Relaxed point defects in LuSc6Au7O14 (P63/m)

Each is one defect in a periodic cell, named by the atoms that it adds and removes. Nearby atoms may have rearranged, and its site needn't be the most stable one. Unless it was free, the lattice is the bulk crystal's, which may come from another functional.

Lu in place of one O atom (Au14Lu3O27Sc12, charge +5), loosely relaxed in r2SCAN:
56
Lattice="-4.322 -7.486 0 -8.6441 0 0 0 0 -12.1626" pbc="T T T"
Sc -7.357 -6.425 -12.09
Sc -2.598 -2.206 -12.062
O -7.362 -1.294 -11.264
O -6.668 -4.576 -11.225
O -4.487 -2.488 -11.193
O -1.851 -0.439 -11.198
O -9.251 -6.679 -11.149
O -10.493 -3.911 -10.788
Au -8.959 -2.935 -9.737
Au -6.721 -4.591 -9.207
Au -4.452 -2.425 -9.167
Au -7.202 -1.177 -9.223
Au -2.116 -0.612 -9.168
Au -9.278 -6.726 -9.118
Au -4.598 -6.329 -8.87
Lu -11.104 -4.408 -8.701
O -3.543 -5.536 -7.166
O -6.776 -4.655 -7.197
O -4.275 -2.536 -7.156
O -7.332 -1.408 -7.216
O -9.316 -6.71 -7.108
O -9.981 -3.653 -7.106
O -1.976 -0.473 -7.139
Sc -8.039 -3.238 -6.242
Sc -7.431 -6.438 -6.139
Sc -5.519 -1.072 -6.128
Sc -4.983 -4.252 -6.031
Lu -8.635 -0.028 -6.033
Sc -2.489 -2.159 -5.947
Sc -10.436 -5.34 -5.743
O -6.229 -2.832 -5.201
O -11.036 -7.183 -5.055
O -5.619 -6.019 -5.133
O -8.54 -4.961 -5.101
O -9.243 -1.889 -5.099
O -3.723 -0.699 -5.086
O -3.161 -3.931 -5.02
Au -6.217 -2.779 -3.179
Au -5.592 -6.016 -3.087
Au -8.525 -4.989 -3.063
Au -9.328 -2.012 -3.053
Au -11.051 -7.089 -3.035
Au -3.16 -3.941 -2.991
Au -3.692 -0.701 -3.032
O -6.202 -2.682 -1.139
O -11.079 -6.995 -0.996
O -5.589 -5.98 -1.02
O -8.501 -4.963 -1
O -9.416 -2.147 -0.983
O -3.656 -0.702 -0.971
O -3.119 -3.984 -0.939
Lu -8.742 -0.197 -0.463
Sc -5.048 -4.121 -0.34
Sc -10.311 -5.282 -0.245
Sc -7.863 -3.189 -0.124
Sc -5.517 -0.939 -0.05

Lu in place of one O atom (Au14Lu3O27Sc12, charge -1), loosely relaxed in r2SCAN:
56
Lattice="-4.322 -7.486 0 -8.6441 0 0 0 0 -12.1626" pbc="T T T"
Sc -10.445 -5.513 -12.135
Sc -4.858 -4.438 -12.085
Sc -5.524 -1.167 -12.067
Sc -7.306 -6.469 -11.897
O -7.382 -1.694 -11.712
O -6.739 -4.555 -11.426
O -3.722 -5.996 -11.217
O -1.725 -0.666 -11.158
O -9.197 -6.859 -11.134
O -4.3 -2.601 -11.143
Au -10.432 -3.952 -9.681
Au -7.933 -3.292 -9.421
Au -3.763 -5.897 -9.158
Au -6.688 -1.05 -9.193
Au -9.162 -6.661 -9.117
Au -6.582 -5.844 -9.147
Au -4.254 -2.57 -9.114
Lu -1.168 -0.992 -9.085
O -9.257 -6.759 -7.103
O -3.72 -5.763 -7.098
O -4.282 -2.542 -7.091
O -1.787 -0.566 -7.059
O -6.786 -4.643 -7.003
O -9.949 -3.571 -7.009
O -7.467 -1.451 -6.854
Sc -7.386 -6.457 -6.208
Sc -8.045 -3.278 -6.165
Sc -5.581 -1.11 -6.151
Sc -10.47 -5.318 -6.12
Sc -4.993 -4.317 -6.137
Sc -2.487 -2.244 -5.955
Lu -8.622 -0.06 -5.757
O -8.636 -5.079 -5.077
O -6.119 -2.869 -5.121
O -3.716 -0.732 -5.082
O -10.938 -7.102 -5.045
O -5.671 -6.014 -5.047
O -3.152 -4.042 -5.025
O -9.314 -1.962 -4.961
Au -5.944 -2.896 -3.134
Au -10.943 -7.154 -3.045
Au -5.65 -6.075 -3.035
Au -8.643 -5.137 -3.036
Au -3.063 -4.07 -2.983
Au -9.35 -2.073 -2.987
Au -3.67 -0.738 -3.031
O -5.742 -2.95 -1.146
O -10.921 -7.157 -1.037
O -5.639 -6.106 -1.023
O -8.666 -5.179 -0.972
O -9.415 -2.229 -1.001
O -3.64 -0.733 -0.965
O -2.99 -4.096 -0.914
Sc -7.673 -3.366 -0.583
Lu -8.636 -0.231 -0.396
Sc -2.579 -2.208 -0.091

Lu in place of one O atom (Au14Lu3O27Sc12, charge -3), loosely relaxed in r2SCAN:
56
Lattice="-4.322 -7.486 0 -8.6441 0 0 0 0 -12.1626" pbc="T T T"
Sc -4.883 -4.374 -12.031
Sc -5.309 -1.199 -11.903
Lu -8.463 -0.235 -11.868
O -9.636 -3.737 -11.682
O -9.026 -6.772 -11.468
O -7.117 -1.831 -11.355
O -6.802 -4.777 -11.266
O -1.905 -0.628 -11.207
O -3.992 -2.731 -11.06
Au -4.208 -5.706 -9.606
Au -10.19 -5.362 -9.377
Au -9.033 -2.96 -9.254
Au -6.844 -4.792 -9.208
Au -7.654 -0.671 -9.149
Au -4.882 -0.494 -9.13
Au -2.007 -0.505 -9.122
Lu -3.436 -3.024 -8.956
O -6.839 -4.763 -7.138
O -3.812 -5.59 -7.03
O -4.313 -2.673 -6.998
O -7.347 -1.586 -6.998
O -2.109 -0.482 -7.044
O -9.361 -6.8 -6.91
O -10.202 -3.55 -6.917
Sc -8.177 -3.28 -6.323
Lu -0.064 -0.055 -6.305
Sc -7.563 -6.486 -6.074
Sc -10.615 -5.399 -6.102
Sc -5.612 -1.151 -6.131
Sc -5.051 -4.366 -5.961
Sc -2.561 -2.247 -5.774
O -8.711 -4.957 -5.184
O -6.306 -2.95 -5.074
O -9.286 -1.861 -5.097
O -11.202 -7.201 -5.034
O -5.694 -6.161 -5.01
O -3.828 -0.757 -5.013
O -3.225 -4.034 -4.904
Au -8.515 -5.061 -3.219
Au -6.073 -2.976 -3.064
Au -9.193 -1.821 -3.092
Au -11.114 -7.252 -2.993
Au -5.473 -6.187 -2.958
Au -3.724 -0.851 -3.018
Au -3.125 -4.148 -2.914
O -8.253 -5.192 -1.263
O -9.125 -1.787 -1.085
O -5.828 -3.009 -1.048
O -3.583 -0.955 -1.032
O -11.016 -7.276 -0.936
O -5.281 -6.184 -0.884
O -3.096 -4.261 -0.906
Sc -10.083 -5.49 -0.4
Sc -7.816 -3.319 -0.301
Sc -2.32 -2.402 -0.19
Sc -7.217 -6.628 -0.111

Lu in place of one O atom (Au14Lu3O27Sc12, charge +2, atomic moments summing to 0.8 μB), loosely relaxed in r2SCAN:
56
Lattice="-4.322 -7.486 0 -8.6441 0 0 0 0 -12.1626" pbc="T T T"
Sc -7.459 -6.448 -12.134
Sc -4.929 -4.355 -12.143
O -9.351 -6.828 -11.265
O -7.418 -1.509 -11.309
O -3.698 -5.804 -11.228
O -4.344 -2.554 -11.183
O -1.946 -0.419 -11.209
O -6.785 -4.646 -11.14
Au -10.101 -3.928 -10.062
Au -6.544 -7.166 -9.193
Au -9.324 -6.705 -9.247
Au -3.731 -5.81 -9.177
Au -6.538 -1.561 -9.245
Au -6.892 -4.424 -9.117
Au -4.015 -2.583 -9.148
Lu -9.218 -1.846 -8.379
O -9.262 -6.697 -7.236
O -3.722 -5.704 -7.131
O -6.881 -4.489 -7.097
O -4.152 -2.485 -7.116
O -1.729 -0.479 -7.071
O -9.806 -3.365 -7.022
O -7.637 -1.462 -6.954
Sc -5.574 -1.048 -6.328
Sc -7.422 -6.4 -6.236
Sc -10.46 -5.259 -6.247
Sc -4.945 -4.229 -6.234
Sc -2.524 -2.155 -5.788
Lu -4.3 -7.39 -5.682
Sc -7.993 -3.222 -5.738
O -10.883 -7.054 -5.184
O -3.771 -0.627 -5.173
O -5.723 -5.861 -5.115
O -8.67 -5.067 -5.112
O -3.127 -4.013 -5.098
O -6.053 -2.759 -5.138
O -9.315 -1.82 -4.869
Au -10.975 -7.139 -3.171
Au -5.696 -5.948 -3.078
Au -8.668 -5.051 -3.062
Au -3.114 -3.996 -3.051
Au -6.087 -2.851 -3.098
Au -3.742 -0.694 -3.118
Au -9.342 -1.956 -2.878
O -11.08 -7.227 -1.153
O -6.134 -2.945 -1.054
O -3.737 -0.739 -1.062
O -5.683 -6.011 -1.047
O -8.674 -5.018 -0.999
O -3.102 -3.975 -0.995
O -9.387 -2.085 -0.876
Sc -10.543 -5.499 -0.259
Lu -0.075 -0.102 -0.178
Sc -7.915 -3.282 -0.078
Sc -2.615 -2.138 -0.059
Sc -5.59 -1.149 -0.049

Lu in place of one O atom (Au14Lu3O27Sc12, charge -2, atomic moments summing to 0.8 μB), loosely relaxed in r2SCAN:
56
Lattice="-4.322 -7.486 0 -8.6441 0 0 0 0 -12.1626" pbc="T T T"
Sc -4.881 -4.367 -12.067
Sc -5.296 -1.195 -11.887
Lu -8.46 -0.222 -11.933
O -9.637 -3.765 -11.673
O -9.026 -6.761 -11.47
O -7.13 -1.796 -11.287
O -6.773 -4.772 -11.247
O -1.878 -0.638 -11.18
O -3.989 -2.783 -11.026
Au -4.249 -5.814 -9.595
Au -10.252 -5.446 -9.401
Au -9.054 -3.055 -9.262
Au -6.793 -4.753 -9.203
Au -7.57 -0.768 -9.156
Au -4.813 -0.519 -9.125
Au -1.978 -0.544 -9.123
Lu -3.446 -3.101 -8.907
O -6.837 -4.73 -7.148
O -7.374 -1.54 -7.051
O -2.092 -0.47 -7.07
O -3.837 -5.568 -7.038
O -4.331 -2.655 -6.978
O -9.372 -6.79 -6.935
O -10.234 -3.524 -6.943
Sc -8.197 -3.259 -6.338
Lu -0.08 -0.021 -6.253
Sc -7.573 -6.466 -6.092
Sc -10.623 -5.381 -6.117
Sc -5.621 -1.129 -6.117
Sc -5.066 -4.34 -5.934
Sc -2.574 -2.232 -5.759
O -8.72 -4.94 -5.2
O -6.339 -2.91 -5.08
O -9.289 -1.855 -5.099
O -11.198 -7.184 -5.04
O -5.719 -6.142 -5.013
O -3.83 -0.727 -5.013
O -3.225 -4.027 -4.909
Au -8.498 -5.04 -3.228
Au -6.095 -2.939 -3.061
Au -9.192 -1.829 -3.09
Au -11.1 -7.255 -3.002
Au -5.484 -6.178 -2.969
Au -3.715 -0.843 -3.01
Au -3.128 -4.144 -2.921
O -8.218 -5.173 -1.265
O -9.12 -1.807 -1.077
O -5.845 -2.977 -1.029
O -3.568 -0.963 -1.014
O -10.99 -7.299 -0.946
O -5.29 -6.184 -0.899
O -3.088 -4.265 -0.914
Sc -10.066 -5.494 -0.453
Sc -7.818 -3.319 -0.257
Sc -2.317 -2.418 -0.163
Sc -7.213 -6.629 -0.104

Lu in place of one O atom (Au14Lu3O27Sc12, charge -4, atomic moments summing to 0.7 μB), loosely relaxed in r2SCAN:
56
Lattice="-4.322 -7.486 0 -8.6441 0 0 0 0 -12.1626" pbc="T T T"
Sc -4.876 -4.366 -12.002
Sc -5.289 -1.199 -11.878
Lu -8.453 -0.233 -11.88
O -9.611 -3.683 -11.679
O -8.98 -6.789 -11.436
O -7.11 -1.832 -11.363
O -6.82 -4.769 -11.309
O -1.883 -0.63 -11.315
O -3.969 -2.722 -11.084
Au -4.244 -5.704 -9.62
Au -10.231 -5.393 -9.397
Au -6.845 -4.791 -9.217
Au -9.029 -2.99 -9.24
Au -7.644 -0.651 -9.17
Au -1.907 -0.553 -9.114
Au -4.833 -0.522 -9.115
Lu -3.432 -3.033 -8.955
O -6.848 -4.767 -7.115
O -3.824 -5.59 -7.011
O -4.315 -2.684 -6.982
O -7.357 -1.582 -7.008
O -9.373 -6.78 -6.908
O -10.244 -3.565 -6.91
O -2.124 -0.493 -6.945
Sc -8.201 -3.29 -6.376
Lu -0.077 -0.058 -6.308
Sc -5.616 -1.153 -6.17
Sc -7.569 -6.487 -6.065
Sc -10.634 -5.399 -6.081
Sc -5.065 -4.362 -5.955
Sc -2.572 -2.236 -5.763
O -8.727 -4.942 -5.183
O -6.312 -2.937 -5.079
O -9.278 -1.885 -5.115
O -11.213 -7.21 -5.027
O -5.701 -6.153 -4.992
O -3.874 -0.76 -5.009
O -3.241 -4.038 -4.879
Au -8.549 -5.053 -3.218
Au -6.074 -2.971 -3.071
Au -9.173 -1.831 -3.12
Au -11.106 -7.245 -2.984
Au -5.473 -6.174 -2.951
Au -3.757 -0.852 -3.026
Au -3.121 -4.161 -2.891
O -8.298 -5.198 -1.262
O -5.812 -3.006 -1.055
O -9.089 -1.783 -1.124
O -3.612 -0.952 -1.05
O -10.989 -7.252 -0.922
O -5.258 -6.163 -0.891
O -3.082 -4.275 -0.885
Sc -10.082 -5.478 -0.283
Sc -7.799 -3.316 -0.335
Sc -2.308 -2.379 -0.215
Sc -7.199 -6.626 -0.134

Sc in place of one O atom (Au14Lu2O27Sc13, charge +1), loosely relaxed in r2SCAN:
56
Lattice="-4.322 -7.486 0 -8.6441 0 0 0 0 -12.1626" pbc="T T T"
Sc -8.002 -3.327 -12.152
Sc -10.5 -5.388 -11.941
Lu -0.112 -0.127 -11.754
O -2.284 -0.447 -11.387
O -6.861 -4.869 -11.271
O -9.106 -6.946 -11.191
O -9.897 -3.462 -11.208
O -3.752 -5.646 -11.085
O -7.263 -1.643 -11.149
Au -4.379 -2.747 -9.845
Sc -3.446 -0.245 -9.814
Au -6.852 -4.792 -9.203
Au -9.981 -3.263 -9.176
Au -3.782 -5.581 -9.072
Au -7.008 -1.633 -9.103
Au -0.898 -0.493 -9.018
Au -9.678 -5.862 -8.932
O -6.805 -4.642 -7.163
O -9.239 -6.804 -7.065
O -3.696 -5.618 -7.071
O -9.914 -3.456 -7.14
O -4.322 -2.471 -7.069
O -7.312 -1.454 -7.09
O -1.994 -0.337 -6.946
Sc -4.939 -4.184 -6.127
Sc -8.024 -3.205 -6.132
Sc -2.533 -2.118 -6.08
Sc -5.514 -1.086 -6.086
Lu -4.354 -7.476 -6.005
Sc -7.42 -6.4 -6.038
Sc -10.485 -5.328 -6.047
O -5.602 -5.924 -5.054
O -8.665 -4.927 -5.096
O -3.093 -3.941 -5.053
O -6.216 -2.857 -5.078
O -9.261 -1.884 -5.059
O -3.741 -0.677 -5.063
O -11.048 -7.082 -5.009
Au -8.744 -4.957 -3.064
Au -3.813 -0.822 -3.092
Au -11.134 -7.103 -2.954
Au -5.547 -6.07 -3.046
Au -3.111 -3.996 -3.016
Au -6.179 -2.922 -3.048
Au -9.207 -1.833 -3.037
O -3.859 -0.944 -1.097
O -5.53 -6.199 -1.015
O -8.816 -4.999 -1.018
O -6.143 -2.967 -0.986
O -9.175 -1.836 -0.995
O -11.182 -7.102 -0.872
O -3.137 -4.048 -0.947
Sc -7.509 -6.515 -0.496
Sc -2.403 -2.241 -0.343
Sc -5.69 -1.091 -0.177
Sc -5.005 -4.463 -0.111

Sc in place of one O atom (Au14Lu2O27Sc13, charge +3), loosely relaxed in r2SCAN:
56
Lattice="-4.322 -7.486 0 -8.6441 0 0 0 0 -12.1626" pbc="T T T"
Sc -7.393 -6.421 -12.103
Sc -5.03 -4.18 -12.148
O -7.423 -1.423 -11.311
O -9.78 -3.52 -11.217
O -4.369 -2.396 -11.188
O -1.834 -0.41 -11.237
O -9.241 -6.76 -11.135
O -6.828 -4.589 -11.149
Au -3.849 -6.035 -10.092
Au -7.399 -1.398 -9.28
Au -9.473 -3.528 -9.214
Au -4.544 -2.127 -9.173
Au -1.876 -0.408 -9.199
Au -9.334 -6.692 -9.105
Au -6.687 -4.642 -9.115
Sc -3.181 -4.156 -8.266
O -7.327 -1.51 -7.251
O -10.052 -3.671 -7.17
O -1.975 -0.444 -7.161
O -9.353 -6.719 -7.075
O -6.669 -4.668 -7.083
O -4.217 -2.669 -7.135
O -3.644 -5.506 -6.961
Lu -8.635 -0.01 -6.298
Sc -7.438 -6.437 -6.204
Sc -8.001 -3.258 -6.236
Sc -5.539 -1.103 -6.18
Sc -2.469 -2.107 -5.878
Sc -10.459 -5.403 -5.729
Sc -4.998 -4.33 -5.707
O -9.199 -1.861 -5.211
O -11.081 -7.251 -5.103
O -5.634 -6.16 -5.073
O -8.555 -4.965 -5.116
O -6.248 -2.803 -5.132
O -3.754 -0.701 -5.124
O -3.076 -3.886 -4.933
Au -9.264 -1.889 -3.179
Au -11.053 -7.139 -3.072
Au -8.592 -5.011 -3.068
Au -6.195 -2.818 -3.091
Au -3.712 -0.697 -3.067
Au -5.62 -6.044 -3.036
Au -3.107 -3.953 -2.893
O -9.357 -1.955 -1.157
O -6.145 -2.821 -1.053
O -11.013 -7.013 -1.037
O -5.62 -5.911 -0.994
O -8.616 -5.037 -1.022
O -3.67 -0.687 -1.025
O -3.14 -4.025 -0.84
Lu -8.687 -0.083 -0.404
Sc -8.006 -3.222 -0.124
Sc -5.539 -1.008 -0.078
Sc -10.371 -5.317 -0.01
Sc -2.508 -2.161 -0.027

Sc in place of one O atom (Au14Lu2O27Sc13, charge +5), loosely relaxed in r2SCAN:
56
Lattice="-4.322 -7.486 0 -8.6441 0 0 0 0 -12.1626" pbc="T T T"
Sc -10.509 -5.251 -12.07
Sc -7.898 -3.35 -11.922
Lu -8.581 -0.087 -11.65
O -6.699 -1.473 -11.268
O -6.697 -4.876 -11.222
O -9.883 -3.389 -11.214
O -3.716 -5.557 -11.096
O -2.375 -0.657 -11.131
O -9.181 -6.551 -11.029
Sc -4.546 -0.983 -10.714
Au -6.749 -4.79 -9.166
Au -7.054 -1.457 -9.197
Au -3.612 -5.599 -9.084
Au -9.912 -3.432 -9.149
Au -2.063 -0.462 -9.095
Au -9.247 -6.431 -8.969
Au -4.624 -3.069 -8.916
O -7.28 -1.415 -7.195
O -3.626 -5.542 -7.081
O -6.733 -4.641 -7.128
O -9.879 -3.494 -7.117
O -1.92 -0.318 -7.092
O -9.239 -6.693 -6.993
O -4.261 -2.375 -6.977
Sc -7.996 -3.186 -6.19
Lu -12.926 -7.442 -6.137
Sc -7.385 -6.347 -5.992
Sc -10.444 -5.252 -6.001
Sc -4.904 -4.209 -5.989
Sc -2.43 -2.09 -5.996
Sc -5.49 -1.009 -5.976
O -8.593 -4.891 -5.056
O -6.194 -2.816 -5.117
O -9.194 -1.81 -5.052
O -11.044 -7.042 -5.032
O -5.55 -5.975 -5.016
O -3.057 -3.864 -5.009
O -3.652 -0.647 -4.934
Au -6.211 -3.184 -3.152
Au -11.258 -6.83 -3.042
Au -5.58 -6.224 -3.001
Au -8.669 -4.941 -3.023
Au -3.081 -3.842 -2.999
Au -9.058 -1.797 -3.015
Au -3.77 -0.743 -2.91
Sc -6.108 -1.196 -1.273
O -6.255 -3.215 -1.1
O -11.321 -6.895 -0.965
O -8.697 -4.932 -0.962
O -5.566 -6.426 -0.939
O -3.125 -3.866 -0.946
O -8.854 -1.767 -0.934
O -4.095 -0.94 -0.788
Sc -2.174 -2.147 -0.494
Sc -7.514 -6.432 -0.252
Sc -4.973 -4.597 -0.318

Sc in place of one O atom (Au14Lu2O27Sc13, charge -1), relaxed in r2SCAN:
56
Lattice="-4.322 -7.486 0 -8.6441 0 0 0 0 -12.1626" pbc="T T T"
Sc -4.994 -4.45 -12.156
Sc -10.42 -5.402 -11.853
Lu -0.096 -0.1 -11.758
O -9.761 -3.541 -11.379
O -9.144 -7.096 -11.333
O -6.881 -4.854 -11.295
O -2.296 -0.327 -11.294
O -7.269 -1.641 -11.233
O -3.694 -5.655 -11.068
Sc -3.668 -0.086 -9.761
Au -4.673 -2.773 -9.666
Au -6.811 -4.779 -9.218
Au -2.07 -2.668 -9.249
Au -7.18 -1.646 -9.184
Au -9.525 -5.266 -9.093
Au -3.649 -5.538 -9.046
Au -0.888 -0.267 -9.014
O -6.754 -4.69 -7.149
O -7.29 -1.525 -7.142
O -9.212 -6.859 -7.002
O -3.646 -5.61 -7.036
O -9.859 -3.599 -6.997
O -4.339 -2.538 -7.016
O -1.986 -0.378 -6.956
Sc -8.027 -3.264 -6.152
Sc -10.419 -5.378 -6.069
Sc -4.923 -4.237 -6.053
Sc -2.481 -2.214 -6.134
Sc -5.492 -1.104 -6.084
Lu -8.645 -0.03 -6.1
Sc -7.424 -6.472 -6.041
O -8.595 -4.993 -5.071
O -6.218 -2.892 -5.064
O -9.221 -1.878 -5.068
O -3.687 -0.775 -5.051
O -11.063 -7.159 -5.012
O -5.568 -6.013 -5.043
O -3.079 -3.981 -4.993
Au -8.699 -5.034 -3.069
Au -6.16 -2.951 -3.054
Au -3.74 -0.902 -3.083
Au -11.151 -7.119 -2.974
Au -5.51 -6.099 -3.032
Au -3.11 -3.988 -2.951
Au -9.228 -1.811 -3.048
O -8.774 -5.098 -1.056
O -3.78 -1.018 -1.091
O -5.491 -6.165 -0.998
O -6.091 -3.009 -1.012
O -9.227 -1.756 -1.008
O -11.217 -7.078 -0.914
O -3.165 -3.996 -0.877
Sc -7.464 -6.574 -0.514
Sc -5.706 -1.082 -0.324
Sc -8.02 -3.346 -0.125
Sc -2.364 -2.26 -0.124

Sc in place of one O atom (Au14Lu2O27Sc13, charge -3), loosely relaxed in r2SCAN:
56
Lattice="-4.322 -7.486 0 -8.6441 0 0 0 0 -12.1626" pbc="T T T"
Sc -2.445 -2.323 -12.126
Sc -10.443 -5.463 -11.868
Lu -0.126 -0.114 -11.758
O -9.129 -7.061 -11.378
O -6.872 -4.886 -11.342
O -9.788 -3.632 -11.35
O -2.306 -0.357 -11.316
O -7.37 -1.682 -11.205
O -3.734 -5.634 -11.132
Au -4.628 -2.768 -10.088
Sc -3.632 -0.214 -9.778
Au -6.786 -4.824 -9.223
Au -9.514 -5.421 -9.125
Au -3.671 -5.398 -9.084
Au -2.096 -2.703 -9.13
Au -7.107 -1.658 -9.148
Au -0.888 -0.251 -9.042
O -6.745 -4.654 -7.126
O -7.236 -1.496 -7.105
O -3.599 -5.534 -7.042
O -4.346 -2.451 -6.963
O -9.218 -6.818 -6.888
O -9.806 -3.586 -6.929
O -1.98 -0.33 -6.935
Lu -12.94 -7.463 -6.194
Sc -2.462 -2.17 -6.182
Sc -4.902 -4.189 -6.116
Sc -7.997 -3.221 -6.121
Sc -7.401 -6.426 -6.028
Sc -10.401 -5.332 -6.041
Sc -5.468 -1.059 -5.994
O -5.521 -5.969 -5.075
O -6.191 -2.878 -5.051
O -9.185 -1.797 -5.059
O -11.099 -7.119 -4.978
O -8.554 -4.946 -5.044
O -3.068 -3.929 -5.005
O -3.632 -0.739 -5.018
Au -5.498 -6.111 -3.073
Au -8.686 -5.024 -3.06
Au -6.178 -2.936 -3.055
Au -3.731 -0.906 -3.056
Au -3.101 -3.972 -2.977
Au -9.25 -1.802 -3.024
Au -11.165 -7.141 -2.937
O -5.528 -6.233 -1.051
O -8.794 -5.115 -1.068
O -3.8 -1.08 -1.077
O -6.166 -3.012 -1.037
O -9.31 -1.811 -0.975
O -11.226 -7.156 -0.88
O -3.162 -4.012 -0.928
Sc -7.51 -6.617 -0.518
Sc -5.686 -1.172 -0.181
Sc -5.023 -4.479 -0.121
Sc -8.067 -3.373 -0.086

Sc in place of one O atom (Au14Lu2O27Sc13, charge +2, atomic moments summing to 0.8 μB), loosely relaxed in r2SCAN:
56
Lattice="-4.322 -7.486 0 -8.6441 0 0 0 0 -12.1626" pbc="T T T"
Sc -8.082 -3.252 -12.153
Sc -2.49 -2.128 -12.143
Lu -0.118 -0.012 -12.142
O -3.784 -5.582 -11.287
O -9.442 -6.676 -11.224
O -6.84 -4.694 -11.218
O -9.932 -3.563 -11.151
O -7.405 -1.49 -11.184
O -2.079 -0.344 -11.215
Au -4.58 -2.752 -10.081
Au -3.68 -5.524 -9.26
Au -0.938 -0.438 -9.258
Au -9.444 -6.513 -9.2
Au -6.804 -4.724 -9.173
Au -7.096 -1.591 -9.155
Au -9.976 -3.458 -9.107
Sc -3.541 -0.964 -8.264
O -9.075 -6.958 -7.184
O -3.609 -5.565 -7.237
O -6.763 -4.714 -7.129
O -9.908 -3.475 -7.068
O -7.139 -1.559 -7.118
O -4.188 -2.346 -6.993
O -2.122 -0.475 -6.952
Lu -8.628 -0.036 -6.438
Sc -10.453 -5.34 -6.189
Sc -4.883 -4.246 -6.208
Sc -7.979 -3.253 -6.19
Sc -7.349 -6.387 -5.846
Sc -5.548 -1.129 -5.789
Sc -2.404 -2.181 -5.665
O -11.104 -7.075 -5.198
O -5.443 -6.028 -5.188
O -8.671 -4.97 -5.137
O -3.071 -4.049 -5.088
O -6.153 -2.967 -5.08
O -9.102 -1.792 -5.103
O -3.707 -0.674 -4.906
Au -5.569 -6.069 -3.154
Au -11.152 -7.089 -3.147
Au -8.693 -4.963 -3.087
Au -3.133 -3.939 -3.054
Au -9.216 -1.819 -3.06
Au -6.191 -2.903 -3.043
Au -3.79 -0.741 -2.903
O -11.178 -7.085 -1.098
O -5.734 -6.083 -1.122
O -8.718 -4.961 -1.051
O -3.21 -3.818 -1.016
O -6.237 -2.819 -0.999
O -9.352 -1.879 -1.014
O -3.843 -0.807 -0.887
Sc -5.081 -4.37 -0.278
Sc -10.588 -5.269 -0.119
Sc -5.721 -0.984 -0.107
Sc -7.554 -6.439 -0.024

Sc in place of one O atom (Au14Lu2O27Sc13, charge +4, atomic moments summing to 0.7 μB), loosely relaxed in r2SCAN:
56
Lattice="-4.322 -7.486 0 -8.6441 0 0 0 0 -12.1626" pbc="T T T"
Sc -10.474 -5.256 -12.108
Sc -7.894 -3.332 -11.956
Lu -8.583 -0.048 -11.697
O -6.778 -1.46 -11.278
O -6.668 -4.793 -11.175
O -9.831 -3.421 -11.192
O -2.126 -0.506 -11.177
O -3.657 -5.565 -11.093
O -9.149 -6.484 -11.005
Sc -4.813 -0.966 -10.749
Au -4.01 -2.821 -9.154
Au -7.145 -1.529 -9.185
Au -3.686 -5.621 -9.078
Au -6.708 -4.693 -9.119
Au -9.839 -3.464 -9.129
Au -2.051 -0.436 -9.109
Au -9.231 -6.438 -8.95
O -7.328 -1.474 -7.177
O -3.666 -5.59 -7.081
O -6.786 -4.662 -7.09
O -9.903 -3.532 -7.096
O -1.994 -0.367 -7.081
O -9.267 -6.737 -6.977
O -4.308 -2.453 -6.994
Lu -4.338 -7.482 -6.173
Sc -4.946 -4.231 -6.084
Sc -8.035 -3.222 -6.147
Sc -7.422 -6.387 -5.976
Sc -10.487 -5.302 -6.006
Sc -2.495 -2.136 -5.986
Sc -5.52 -1.07 -6.024
O -11.093 -7.097 -5.062
O -6.217 -2.853 -5.114
O -5.579 -6.01 -5.032
O -8.642 -4.936 -5.039
O -3.099 -3.917 -5.011
O -9.249 -1.83 -5.045
O -3.695 -0.688 -4.912
Au -6.206 -3.206 -3.154
Au -11.286 -6.822 -3.081
Au -5.58 -6.175 -3.011
Au -8.664 -4.969 -3.01
Au -3.085 -3.853 -2.999
Au -9.123 -1.802 -3.009
Au -3.734 -0.748 -2.877
Sc -6.077 -1.182 -1.38
O -6.228 -3.177 -1.1
O -11.277 -6.897 -1.004
O -8.64 -4.945 -0.959
O -5.523 -6.276 -0.949
O -3.095 -3.853 -0.945
O -8.92 -1.767 -0.939
O -4.095 -0.918 -0.73
Sc -2.201 -2.136 -0.335
Sc -4.93 -4.498 -0.197
Sc -7.434 -6.409 -0.147

Sc in place of one O atom (Au14Lu2O27Sc13, charge -2, atomic moments summing to 0.7 μB), loosely relaxed in r2SCAN:
56
Lattice="-4.322 -7.486 0 -8.6441 0 0 0 0 -12.1626" pbc="T T T"
Sc -10.44 -5.446 -11.869
Lu -0.123 -0.12 -11.752
O -9.137 -7.067 -11.356
O -9.782 -3.607 -11.366
O -6.879 -4.881 -11.324
O -2.309 -0.352 -11.303
O -7.337 -1.677 -11.213
O -3.724 -5.656 -11.103
Au -4.651 -2.77 -9.909
Sc -3.649 -0.159 -9.766
Au -6.803 -4.797 -9.227
Au -2.064 -2.689 -9.174
Au -7.127 -1.65 -9.162
Au -3.659 -5.475 -9.071
Au -9.524 -5.348 -9.116
Au -0.897 -0.27 -9.028
O -6.744 -4.659 -7.144
O -7.255 -1.496 -7.123
O -3.618 -5.562 -7.049
O -9.831 -3.57 -6.965
O -4.327 -2.474 -6.99
O -9.21 -6.828 -6.94
O -1.977 -0.347 -6.937
Lu -12.948 -7.477 -6.148
Sc -10.403 -5.342 -6.065
Sc -4.905 -4.196 -6.099
Sc -8.006 -3.228 -6.142
Sc -2.467 -2.178 -6.137
Sc -7.405 -6.434 -6.037
Sc -5.47 -1.07 -6.035
O -5.537 -5.972 -5.065
O -8.571 -4.952 -5.064
O -6.2 -2.875 -5.06
O -9.193 -1.824 -5.058
O -11.076 -7.124 -4.995
O -3.068 -3.952 -5
O -3.654 -0.737 -5.023
Au -5.5 -6.105 -3.058
Au -8.691 -5.023 -3.071
Au -6.167 -2.941 -3.055
Au -3.739 -0.905 -3.06
Au -11.155 -7.133 -2.953
Au -3.103 -3.984 -2.966
Au -9.239 -1.807 -3.028
O -8.79 -5.116 -1.07
O -3.8 -1.069 -1.074
O -5.516 -6.218 -1.029
O -6.135 -3.016 -1.023
O -9.288 -1.797 -0.982
O -11.225 -7.144 -0.891
O -3.167 -4.017 -0.905
Sc -7.5 -6.609 -0.518
Sc -5.697 -1.143 -0.221
Sc -5.016 -4.481 -0.076
Sc -8.053 -3.372 -0.107
Sc -2.417 -2.305 -0.023
